Relaxed structures from a DFT study of Zn(C2H5)(acac) adsorbed on Co(0001)

They can include metastable forms and reference structures, such as a clean host or a free molecule. Learned potentials proposed many of the starting structures, and made any amorphous part.

A slab (C7Co100H12O2Zn, net moment 164.1 μB), relaxed in rev-vdW-DF2 with the first 50 atoms held:
122
Lattice="12.3913 0 0 -6.1956 10.7311 0 0 0 25" pbc="T T F"
Co 0 1.431 6
Co 2.478 1.431 6
Co 4.956 1.431 6
Co 7.435 1.431 6
Co 9.913 1.431 6
Co -1.239 3.577 6
Co 1.239 3.577 6
Co 3.717 3.577 6
Co 6.196 3.577 6
Co 8.674 3.577 6
Co -2.478 5.723 6
Co 0 5.723 6
Co 2.478 5.723 6
Co 4.957 5.723 6
Co 7.435 5.723 6
Co -3.717 7.87 6
Co -1.239 7.87 6
Co 1.239 7.87 6
Co 3.717 7.87 6
Co 6.196 7.87 6
Co -4.957 10.016 6
Co -2.478 10.016 6
Co 0 10.016 6
Co 2.478 10.016 6
Co 4.957 10.016 6
Co 1.239 0.715 8.001
Co 3.717 0.715 8.001
Co 6.196 0.715 8.001
Co 8.674 0.715 8.001
Co 11.152 0.715 8.001
Co 0 2.862 8.001
Co 2.478 2.862 8.001
Co 4.957 2.862 8.001
Co 7.435 2.862 8.001
Co 9.913 2.862 8.001
Co -1.239 5.008 8.001
Co 1.239 5.008 8.001
Co 3.717 5.008 8.001
Co 6.196 5.008 8.001
Co 8.674 5.008 8.001
Co -2.478 7.154 8.001
Co 0 7.154 8.001
Co 2.478 7.154 8.001
Co 4.957 7.154 8.001
Co 7.435 7.154 8.001
Co -3.717 9.3 8.001
Co -1.239 9.3 8.001
Co 1.239 9.3 8.001
Co 3.717 9.3 8.001
Co 6.196 9.3 8.001
Co -0.002 1.438 10.026
Co 2.476 1.429 10.032
Co 4.956 1.433 10.041
Co 7.437 1.429 10.032
Co 9.913 1.438 10.025
Co 3.715 3.579 10.037
Co 6.196 3.579 10.037
Co 2.466 5.715 10.043
Co 4.955 5.722 10.041
Co 7.445 5.715 10.042
Co -3.732 7.872 10.025
Co -1.239 7.876 10.019
Co 1.251 7.872 10.027
Co 3.719 7.862 10.044
Co 6.192 7.862 10.044
Co -4.96 10.01 10.039
Co -2.485 10.021 10.034
Co 0.007 10.021 10.035
Co 2.481 10.009 10.04
Co 4.956 10.007 10.041
Co -1.24 3.6 10.091
Co 1.22 3.578 10.072
Co 8.691 3.578 10.07
Co -2.477 5.718 10.067
Co -0.003 5.72 10.069
Co -2.483 7.236 11.941
Co 0.001 7.24 11.949
Co 1.252 0.694 11.96
Co 3.721 0.715 11.982
Co 6.191 0.716 11.982
Co 8.658 0.694 11.962
Co 11.149 0.665 11.962
Co 2.494 2.849 11.963
Co 7.416 2.849 11.963
Co 9.914 2.779 12.049
Co 4.955 2.864 11.98
Co 3.715 5.005 11.977
Co 6.194 5.005 11.975
Co 4.954 7.144 11.986
Co 2.47 7.157 11.973
Co 7.439 7.157 11.972
Co -3.716 9.312 11.994
Co -1.238 9.337 11.977
Co 1.236 9.312 11.998
Co 3.712 9.287 11.986
Co 6.198 9.287 11.985
Co -0.002 2.781 12.05
Co 1.234 5.025 12.055
Co 8.674 5.023 12.052
Co -1.24 5.149 12.177
O -2.621 4.707 13.678
O 0.143 4.709 13.681
C -1.237 2.726 13.942
C 0.063 3.389 13.982
C 9.851 3.386 13.98
Zn -1.236 7.999 14.063
H 11.154 1.736 14.412
H 2.117 3.205 14.608
H 7.799 3.208 14.615
C 1.116 2.877 14.93
C 8.802 2.878 14.933
H 1.102 1.781 14.994
H 8.813 1.782 14.997
H -3.273 6.366 15.709
H 0.93 3.296 15.936
H 8.993 3.298 15.938
C -1.51 7.633 15.982
H -3.659 8.067 16.017
H -0.815 6.814 16.23
C -2.962 7.255 16.277
H -1.193 8.526 16.543
H -3.11 7.033 17.349

A slab (C7Co100H12O2Zn, net moment 164.2 μB), relaxed in rev-vdW-DF2 with the first 50 atoms held:
122
Lattice="12.3913 0 0 -6.1956 10.7311 0 0 0 25" pbc="T T F"
Co 0 1.431 6
Co 2.478 1.431 6
Co 4.956 1.431 6
Co 7.435 1.431 6
Co 9.913 1.431 6
Co -1.239 3.577 6
Co 1.239 3.577 6
Co 3.717 3.577 6
Co 6.196 3.577 6
Co 8.674 3.577 6
Co -2.478 5.723 6
Co 0 5.723 6
Co 2.478 5.723 6
Co 4.957 5.723 6
Co 7.435 5.723 6
Co -3.717 7.87 6
Co -1.239 7.87 6
Co 1.239 7.87 6
Co 3.717 7.87 6
Co 6.196 7.87 6
Co -4.957 10.016 6
Co -2.478 10.016 6
Co 0 10.016 6
Co 2.478 10.016 6
Co 4.957 10.016 6
Co 1.239 0.715 8.001
Co 3.717 0.715 8.001
Co 6.196 0.715 8.001
Co 8.674 0.715 8.001
Co 11.152 0.715 8.001
Co 0 2.862 8.001
Co 2.478 2.862 8.001
Co 4.957 2.862 8.001
Co 7.435 2.862 8.001
Co 9.913 2.862 8.001
Co -1.239 5.008 8.001
Co 1.239 5.008 8.001
Co 3.717 5.008 8.001
Co 6.196 5.008 8.001
Co 8.674 5.008 8.001
Co -2.478 7.154 8.001
Co 0 7.154 8.001
Co 2.478 7.154 8.001
Co 4.957 7.154 8.001
Co 7.435 7.154 8.001
Co -3.717 9.3 8.001
Co -1.239 9.3 8.001
Co 1.239 9.3 8.001
Co 3.717 9.3 8.001
Co 6.196 9.3 8.001
Co 2.464 1.426 10.048
Co 4.953 1.436 10.04
Co 7.428 1.43 10.031
Co 9.918 1.435 10.011
Co 3.726 3.582 10.024
Co 6.198 3.582 10.036
Co 8.687 3.575 10.042
Co -2.468 5.716 10.049
Co -0.013 5.714 10.046
Co 2.488 5.73 10.023
Co 4.968 5.731 10.033
Co 7.437 5.726 10.041
Co -3.718 7.87 10.035
Co -1.239 7.869 10.04
Co 1.242 7.864 10.04
Co 3.723 7.871 10.036
Co 6.198 7.873 10.041
Co -4.959 10.029 10.049
Co -2.478 10.017 10.04
Co -0.004 10.014 10.043
Co 2.474 10.011 10.032
Co 4.96 10.031 10.042
Co -0.014 1.438 10.117
Co -1.241 3.562 10.117
Co 1.224 3.568 10.05
Co 1.298 5.061 11.943
Co 3.725 0.716 11.975
Co 6.184 0.712 11.98
Co 8.632 0.691 11.952
Co 2.553 2.892 11.952
Co 4.962 2.87 11.995
Co 7.407 2.858 11.96
Co 3.745 5.024 11.969
Co 6.194 5.013 11.983
Co 8.654 5.011 11.963
Co -2.479 7.157 11.974
Co 0.003 7.163 11.975
Co 2.487 7.159 11.993
Co 4.959 7.152 11.984
Co 7.441 7.159 11.983
Co -3.717 9.3 11.973
Co -1.245 9.297 11.988
Co 1.229 9.293 11.981
Co 3.699 9.279 11.962
Co 6.186 9.283 11.964
Co 1.267 0.712 12.06
Co 11.066 0.664 12.07
Co 9.823 2.815 12.072
Co -1.227 5.036 12.063
Co 0.12 2.931 12.154
O 0.471 1.547 13.662
O -0.902 3.929 13.664
C 10.453 1.746 13.949
C 11.679 0.948 13.969
C 10.378 3.205 13.971
Zn 2.587 4.357 14.057
H 9.606 1.256 14.441
H 9.213 4.9 14.62
H 6.368 9.823 14.622
C 9.43 3.868 14.937
C 5.58 10.527 14.936
H 8.485 3.313 15.016
H 4.628 9.985 15.013
H 12.047 0.184 15.935
H 9.903 3.912 15.935
H 1.707 6.651 15.928
C 2.327 4.55 16.002
H 1.327 4.136 16.211
H 3.438 6.425 16.229
C 2.441 6.01 16.441
H 3.069 3.91 16.504
H 2.267 6.12 17.526

A slab (C7Co100H12O2Zn, net moment 163.9 μB), relaxed in rev-vdW-DF2 with the first 50 atoms held:
122
Lattice="12.3913 0 0 -6.1956 10.7311 0 0 0 25" pbc="T T F"
Co 0 1.431 6
Co 2.478 1.431 6
Co 4.956 1.431 6
Co 7.435 1.431 6
Co 9.913 1.431 6
Co -1.239 3.577 6
Co 1.239 3.577 6
Co 3.717 3.577 6
Co 6.196 3.577 6
Co 8.674 3.577 6
Co -2.478 5.723 6
Co 0 5.723 6
Co 2.478 5.723 6
Co 4.957 5.723 6
Co 7.435 5.723 6
Co -3.717 7.87 6
Co -1.239 7.87 6
Co 1.239 7.87 6
Co 3.717 7.87 6
Co 6.196 7.87 6
Co -4.957 10.016 6
Co -2.478 10.016 6
Co 0 10.016 6
Co 2.478 10.016 6
Co 4.957 10.016 6
Co 1.239 0.715 8.001
Co 3.717 0.715 8.001
Co 6.196 0.715 8.001
Co 8.674 0.715 8.001
Co 11.152 0.715 8.001
Co 0 2.862 8.001
Co 2.478 2.862 8.001
Co 4.957 2.862 8.001
Co 7.435 2.862 8.001
Co 9.913 2.862 8.001
Co -1.239 5.008 8.001
Co 1.239 5.008 8.001
Co 3.717 5.008 8.001
Co 6.196 5.008 8.001
Co 8.674 5.008 8.001
Co -2.478 7.154 8.001
Co 0 7.154 8.001
Co 2.478 7.154 8.001
Co 4.957 7.154 8.001
Co 7.435 7.154 8.001
Co -3.717 9.3 8.001
Co -1.239 9.3 8.001
Co 1.239 9.3 8.001
Co 3.717 9.3 8.001
Co 6.196 9.3 8.001
Co 0 1.427 10.037
Co 2.476 1.436 10.042
Co 4.949 1.424 10.015
Co 9.917 1.43 10.035
Co -1.244 3.581 10.034
Co -2.48 5.721 10.044
Co 4.959 5.719 10.029
Co -3.716 7.865 10.044
Co -1.24 7.864 10.044
Co 1.233 7.873 10.043
Co 3.716 7.874 10.025
Co 6.203 7.874 10.031
Co -4.952 10.015 10.04
Co -2.48 10.009 10.038
Co -0.001 10.01 10.03
Co 2.474 10.013 10.03
Co 4.958 10.015 10.04
Co 7.433 1.451 10.058
Co 1.24 3.576 10.071
Co 3.705 3.579 10.054
Co 6.203 3.577 10.064
Co 8.658 3.568 10.058
Co 0.011 5.719 10.059
Co 2.473 5.72 10.059
Co 7.421 5.715 10.056
Co 4.947 2.81 11.948
Co 4.966 7.203 11.948
Co 1.233 0.71 11.979
Co 3.713 0.688 11.966
Co 6.181 0.692 11.952
Co 8.689 0.705 11.967
Co 11.146 0.707 11.985
Co -0.04 2.839 11.968
Co 2.449 2.817 12.049
Co 9.921 2.854 11.977
Co -1.235 5.006 11.982
Co 8.688 5.024 11.97
Co 3.759 5.096 12.011
Co -2.474 7.158 11.987
Co 0.001 7.161 11.988
Co 2.473 7.203 11.959
Co 7.432 7.165 11.974
Co -3.72 9.299 11.986
Co -1.237 9.298 11.981
Co 1.234 9.319 11.994
Co 3.714 9.314 11.979
Co 6.197 9.311 11.982
Co 7.464 2.872 12.129
Co 1.222 5.014 12.057
Co 6.189 5.02 12.064
O 2.554 4.104 13.59
H 4.798 2.969 13.734
C 4.939 4.11 13.687
O 7.219 3.472 14.003
C 3.666 4.783 13.978
Zn 7.442 1.155 14.103
C 6.314 4.469 14.069
H 6.177 6.505 14.841
H 2.424 6.272 14.858
C 6.683 5.555 15.048
H 7.767 5.721 14.996
C 3.426 5.847 15.008
H 4.159 6.659 14.955
H 0.741 9.121 15.421
H 2.484 9.418 15.529
C 7.455 0.452 15.948
H 3.469 5.404 16.02
C 1.512 9.677 15.979
H 6.431 5.231 16.075
H 6.481 0.712 16.392
H 8.231 1.012 16.492
H 1.514 9.288 17.012

A slab (C7Co100H12O2Zn, net moment 164.1 μB), relaxed in rev-vdW-DF2 with the first 50 atoms held:
122
Lattice="12.3913 0 0 -6.1956 10.7311 0 0 0 25" pbc="T T F"
Co 0 1.431 6
Co 2.478 1.431 6
Co 4.956 1.431 6
Co 7.435 1.431 6
Co 9.913 1.431 6
Co -1.239 3.577 6
Co 1.239 3.577 6
Co 3.717 3.577 6
Co 6.196 3.577 6
Co 8.674 3.577 6
Co -2.478 5.723 6
Co 0 5.723 6
Co 2.478 5.723 6
Co 4.957 5.723 6
Co 7.435 5.723 6
Co -3.717 7.87 6
Co -1.239 7.87 6
Co 1.239 7.87 6
Co 3.717 7.87 6
Co 6.196 7.87 6
Co -4.957 10.016 6
Co -2.478 10.016 6
Co 0 10.016 6
Co 2.478 10.016 6
Co 4.957 10.016 6
Co 1.239 0.715 8.001
Co 3.717 0.715 8.001
Co 6.196 0.715 8.001
Co 8.674 0.715 8.001
Co 11.152 0.715 8.001
Co 0 2.862 8.001
Co 2.478 2.862 8.001
Co 4.957 2.862 8.001
Co 7.435 2.862 8.001
Co 9.913 2.862 8.001
Co -1.239 5.008 8.001
Co 1.239 5.008 8.001
Co 3.717 5.008 8.001
Co 6.196 5.008 8.001
Co 8.674 5.008 8.001
Co -2.478 7.154 8.001
Co 0 7.154 8.001
Co 2.478 7.154 8.001
Co 4.957 7.154 8.001
Co 7.435 7.154 8.001
Co -3.717 9.3 8.001
Co -1.239 9.3 8.001
Co 1.239 9.3 8.001
Co 3.717 9.3 8.001
Co 6.196 9.3 8.001
Co -0.007 1.429 10.026
Co 2.482 1.437 10.039
Co 4.948 1.441 10.026
Co -1.245 3.573 10.025
Co 1.246 3.582 10.041
Co 3.722 3.584 10.043
Co 6.208 3.572 10.042
Co -2.476 5.723 10.032
Co 0.007 5.724 10.04
Co 2.486 5.726 10.044
Co 4.957 5.725 10.041
Co 7.433 5.722 10.037
Co -3.719 7.869 10.041
Co -1.24 7.861 10.034
Co 1.244 7.858 10.025
Co 3.719 7.885 10.043
Co 6.193 7.87 10.037
Co -4.956 10.019 10.032
Co -2.486 10.019 10.034
Co -0.005 10.014 10.019
Co 7.44 1.431 10.071
Co 9.893 1.42 10.09
Co 8.681 3.562 10.071
Co 2.48 10.021 10.07
Co 4.947 10.031 10.072
Co 6.122 0.675 11.948
Co 1.167 9.257 11.947
Co 1.264 0.715 11.96
Co 3.707 0.709 11.993
Co 11.221 0.758 12.049
Co 0.042 2.889 11.962
Co 2.491 2.866 11.985
Co 4.957 2.856 11.972
Co 9.985 2.902 12.049
Co -1.228 5.032 11.962
Co 1.248 5.02 11.985
Co 3.725 5.015 11.986
Co 6.197 5.011 11.975
Co 8.676 5.03 11.963
Co -2.482 7.158 11.982
Co -0.011 7.151 11.996
Co 2.471 7.16 11.973
Co 4.958 7.157 11.977
Co 7.432 7.154 11.98
Co -3.716 9.297 11.982
Co -1.271 9.282 11.972
Co 6.215 9.292 11.963
Co 7.422 2.853 12.054
Co 3.701 9.295 12.056
Co 8.549 0.644 12.184
O 8.245 2.063 13.682
O 3.435 10.4 13.682
C 10.654 1.858 13.941
C 10.733 0.401 13.982
C 9.43 2.654 13.98
Zn -0.083 9.946 14.062
H -0.88 2.354 14.409
H 8.562 4.523 14.613
H 5.728 9.447 14.607
C 9.348 3.82 14.931
C 5.509 10.478 14.929
H 0.255 0.308 14.991
H -2.087 4.358 14.991
H 9.083 3.448 15.937
H 5.055 10.428 15.936
C -0.13 10.014 16.032
H -2.286 10.356 16.222
H 6.375 0.302 16.311
H -1.823 8.648 16.302
H 0.645 9.318 16.39
C -1.511 9.664 16.587
H -1.526 9.711 17.69
